Relaxed structures from a DFT study of interstitial F in amorphous InGaZnO4 of low density (5.53 g/cm³)

They can include metastable forms and reference structures, such as a clean host or a free molecule. Learned potentials proposed many of the starting structures, and made any amorphous part.

A periodic cell (FGa24In24O96Zn24, charge -1), relaxed in r2SCAN:
169
Lattice="13.1141 0 0 0 13.1141 0 0 0 13.1141" pbc="T T T"
O 5.612 3.245 0.117
Ga 7.489 3.56 0.056
Zn 6.417 7.374 0.124
O 11.903 0.626 0.434
In 9.562 6.352 0.566
Zn 0.459 10.282 0.585
O 11.691 10.662 0.606
O 7.772 1.799 0.664
O 1.849 2.385 0.718
O 11.429 5.563 0.715
Zn 1.818 4.339 0.824
O 3.839 8.074 0.827
O 6.412 9.267 0.872
O 6.062 12.377 0.868
In 7.593 11.011 1.038
O 3.771 4.88 1.075
Ga 4.645 9.791 1.071
O 8.214 4.778 1.218
O 2.193 12.443 1.29
Ga 4.281 6.527 1.697
Ga 2.541 1.067 1.799
In 10.78 9.174 1.832
O 9.703 0.459 1.92
O 6.114 6.532 1.901
O 4.41 1.28 1.978
O 9.241 10.49 2.099
Ga 11.531 0.719 2.235
Zn 4.605 3.318 2.189
O 12.491 7.702 2.201
O 9.37 7.575 2.317
O 1.272 9.816 2.296
Ga 8.304 1.548 2.437
Zn 12.323 5.7 2.445
O 0.871 4.621 2.643
O 4.191 10.827 2.55
Ga 2.38 11.232 2.685
O 11.718 2.465 2.872
In 5.393 12.673 2.876
Ga 7.611 4.581 3
In 7.34 7.767 3.118
O 6.911 11.238 3.222
O 8.864 3.104 3.292
O 3.26 6.633 3.273
O 1.666 1.345 3.359
Zn 0.463 2.799 3.35
O 6.077 3.729 3.373
Ga 0.155 8.879 3.43
O 7.042 0.824 3.547
O 12.305 12.81 3.504
Ga 2.295 5.114 3.731
O 3.403 3.707 3.82
O 5.459 8.459 3.813
O 11.701 9.856 3.759
Ga 10.562 3.42 3.908
Zn 9.889 6.633 3.945
Zn 8.744 10.925 3.896
O 11.212 5.169 4.007
O 8.051 5.97 4.077
O 1.997 11.642 4.407
Ga 4.395 7.249 4.601
O 8.019 9.157 4.617
Ga 11.549 11.51 4.567
In 6.033 10.185 4.776
In 0.88 0.235 4.951
O 0.422 8.145 5.09
In 4.959 3.744 5.236
O 9.841 11.812 5.173
Ga 6.681 1.043 5.323
O 4.938 11.923 5.289
O 4.92 1.64 5.449
O 0.198 2.222 5.391
O 1.629 5.507 5.392
O 5.213 5.878 5.481
O 10.371 7.295 5.693
O 10.466 3.285 5.761
O 3.328 8.153 5.779
Zn 3.09 11.664 5.948
Ga 1.737 7.249 6.013
O 12.654 12.009 5.982
O 7.214 2.634 6.141
Zn 1.231 3.745 6.239
Zn 8.896 8.511 6.196
In 11.067 5.346 6.431
Zn 12.034 8.146 6.36
O 7.303 12.827 6.473
Zn 3.522 1.335 6.755
O 5.95 9.767 6.835
O 2.079 0.102 6.855
In 11.952 2.162 6.962
O 2.812 3.126 7.015
In 8.883 2.946 7.232
O 12.679 4.182 7.241
In 9.189 12.255 7.178
Zn 4.255 8.911 7.296
In 5.896 6.072 7.416
O 7.685 7.373 7.409
O 5.205 4.071 7.534
In 5.644 11.924 7.517
O 10.081 1.303 7.621
O 11.895 9.545 7.555
O 8.899 10.008 7.553
O 3.562 10.707 7.615
Ga 12.551 11.236 7.623
Zn 6.01 2.275 7.747
O 9.434 4.883 7.713
O 1.483 7.194 7.789
O 11.903 6.706 7.86
O 4.963 0.715 8.176
Zn 0.352 5.644 8.374
O 10.934 11.852 8.357
O 4.642 7.388 8.53
In 7.144 9.304 8.502
O 12.599 1.155 8.635
Ga 8.641 6.251 8.595
In 3.433 3.762 8.907
Zn 10.407 9.975 8.874
O 0.763 11.466 8.878
O 7.536 2.634 9.009
In 1.399 0.483 9.12
Ga 2.559 10.892 9.126
O 7.004 5.611 9.235
Zn 2.677 7.575 9.158
O 6.408 11.102 9.299
O 8.625 12.863 9.319
O 1.706 4.874 9.494
Zn 11.569 7.655 9.497
In 10.812 0.437 9.607
O 2.874 1.919 9.732
O 9.638 7.174 9.796
Ga 6.805 4.014 10.132
O 2.26 9.348 10.062
O 3.026 12.339 10.088
Zn 4.513 0.571 10.155
Ga 7.96 1.253 10.241
Zn 5.472 6.899 10.343
O 6.829 8.278 10.259
O 11.782 9.414 10.332
O 4.997 3.966 10.405
O 9.095 9.839 10.541
Zn 7.858 11.502 10.559
F 12.787 6.587 10.696
Zn 0.446 9.971 10.758
O 3.038 6.899 10.928
O 6.361 0.851 11.034
Ga 8.521 8.104 10.969
O 9.601 1.47 11.106
O 0.642 0.952 11.157
Ga 1.825 5.51 11.216
O 11.274 12.333 11.336
O 7.958 3.861 11.483
In 2.27 2.04 11.803
O 2.832 4.054 11.853
In 10.652 10.283 11.959
O 5.437 6.147 12.087
In 2.799 8.565 12.146
O 0.903 11.43 12.122
O 3.813 0.664 12.184
Ga 12.853 12.874 12.207
Ga 4.586 4.525 12.298
Zn 2.863 12.036 12.324
O 8.688 11.7 12.43
O 8.17 7.233 12.494
O 0.754 8.732 12.47
O 3.748 10.35 12.659
In 9.838 0.334 12.852
O 1.058 5.762 12.85
In 12.589 7.128 12.936
O 10.725 8.206 12.899
In 5.689 1.061 13.063

A periodic cell (FGa24In24O96Zn24, charge -1), relaxed in HSE06:
169
Lattice="13.1141 0 0 0 13.1141 0 0 0 13.1141" pbc="T T T"
O 5.601 3.259 0.101
Ga 7.478 3.573 0.054
Zn 6.427 7.41 0.112
O 11.902 0.613 0.425
In 9.556 6.37 0.581
Zn 0.446 10.28 0.594
O 11.675 10.65 0.598
O 7.735 1.828 0.682
O 1.871 2.381 0.725
O 11.41 5.574 0.727
Zn 1.83 4.338 0.829
O 3.821 8.093 0.829
O 6.383 9.325 0.765
O 6.111 12.409 0.854
Ga 4.63 9.811 1.035
In 7.598 11.007 1.013
O 3.782 4.902 1.079
O 8.212 4.786 1.213
O 2.183 12.449 1.297
Ga 4.288 6.552 1.69
Ga 2.546 1.062 1.81
In 10.771 9.175 1.832
O 9.7 0.476 1.881
O 6.118 6.597 1.893
O 4.414 1.27 1.981
O 9.226 10.479 2.085
Ga 11.522 0.725 2.223
Zn 4.621 3.32 2.179
O 12.48 7.703 2.214
O 9.363 7.578 2.333
O 1.261 9.825 2.311
Ga 8.299 1.543 2.426
Zn 12.334 5.688 2.445
O 4.192 10.853 2.513
O 0.892 4.616 2.654
Ga 2.38 11.236 2.683
In 5.42 12.671 2.828
O 11.716 2.461 2.873
Ga 7.654 4.554 2.997
In 7.346 7.726 3.177
O 6.897 11.227 3.222
Zn 0.458 2.791 3.348
O 8.887 3.088 3.284
O 3.284 6.629 3.276
O 1.674 1.35 3.369
O 6.105 3.734 3.354
Ga 0.145 8.88 3.437
O 12.288 12.824 3.498
O 7.049 0.815 3.55
Ga 2.323 5.109 3.728
O 11.699 9.869 3.746
O 3.445 3.719 3.83
O 5.475 8.461 3.842
Ga 10.574 3.415 3.921
Zn 8.74 10.907 3.885
O 11.219 5.159 4.003
Zn 9.913 6.628 3.951
O 8.076 5.941 4.078
O 2.015 11.659 4.4
Ga 4.402 7.248 4.606
O 8.018 9.149 4.626
Ga 11.546 11.521 4.558
In 6.038 10.19 4.785
In 0.885 0.235 4.95
O 0.423 8.138 5.093
In 5.018 3.756 5.209
O 9.837 11.801 5.17
Ga 6.693 1.035 5.326
O 4.953 11.909 5.338
O 0.188 2.211 5.402
O 1.649 5.498 5.382
O 4.95 1.67 5.489
O 5.247 5.886 5.474
O 10.379 7.278 5.71
O 10.471 3.296 5.771
O 3.331 8.129 5.787
Ga 1.737 7.237 6.009
Zn 3.09 11.671 5.959
O 12.656 12.013 5.965
O 7.246 2.625 6.136
Zn 1.227 3.745 6.232
Zn 8.894 8.496 6.206
Zn 12.047 8.136 6.389
In 11.054 5.344 6.46
O 7.317 12.829 6.482
O 2.084 0.106 6.838
Zn 3.519 1.352 6.767
O 5.953 9.755 6.836
In 11.961 2.172 6.978
O 2.751 3.099 7.087
In 8.892 2.943 7.24
O 12.669 4.186 7.237
In 9.192 12.244 7.172
Zn 4.255 8.913 7.294
In 5.869 6.066 7.422
O 7.669 7.359 7.409
O 5.18 4.07 7.508
O 11.902 9.567 7.545
In 5.649 11.925 7.512
O 10.097 1.322 7.628
O 8.903 10.001 7.562
O 3.554 10.695 7.627
Ga 12.553 11.253 7.608
Zn 6.004 2.28 7.721
O 9.424 4.875 7.726
O 1.488 7.164 7.782
O 11.9 6.701 7.876
O 4.97 0.706 8.175
O 10.933 11.867 8.337
Zn 0.351 5.628 8.38
O 4.627 7.378 8.531
In 7.148 9.306 8.489
Ga 8.617 6.242 8.593
O 12.6 1.167 8.65
In 3.413 3.754 8.928
Zn 10.426 9.986 8.87
O 0.763 11.495 8.853
O 7.526 2.632 9.003
In 1.396 0.495 9.134
Ga 2.54 10.894 9.122
O 6.984 5.599 9.224
Zn 2.66 7.569 9.169
O 6.426 11.101 9.276
O 8.635 12.873 9.314
O 1.697 4.867 9.519
Zn 11.543 7.617 9.531
In 10.81 0.441 9.597
O 2.875 1.913 9.754
O 9.614 7.162 9.79
Zn 4.51 0.564 10.149
Ga 6.789 4.003 10.123
O 2.235 9.351 10.055
O 3.012 12.336 10.087
Ga 7.964 1.257 10.236
O 6.843 8.278 10.234
Zn 5.491 6.898 10.332
O 11.774 9.401 10.332
O 4.981 3.995 10.393
Zn 7.876 11.497 10.543
O 9.106 9.834 10.556
F 12.74 6.56 10.73
Zn 0.438 9.948 10.774
O 2.991 6.904 10.947
O 6.367 0.862 11.03
Ga 8.521 8.105 10.963
O 9.604 1.461 11.102
O 0.665 0.953 11.173
Ga 1.812 5.498 11.236
O 11.279 12.335 11.32
O 7.933 3.853 11.476
In 2.286 2.037 11.819
O 2.833 4.054 11.869
In 10.658 10.274 11.956
O 5.418 6.176 12.087
O 0.884 11.423 12.124
O 3.823 0.661 12.185
In 2.776 8.56 12.154
Ga 12.854 12.875 12.194
Ga 4.582 4.548 12.298
Zn 2.848 12.037 12.298
O 8.702 11.703 12.425
O 8.181 7.235 12.488
O 0.741 8.717 12.487
O 3.711 10.344 12.636
In 9.863 0.315 12.828
O 1.03 5.743 12.859
O 10.727 8.204 12.917
In 5.695 1.074 13.045
In 12.578 7.119 12.954
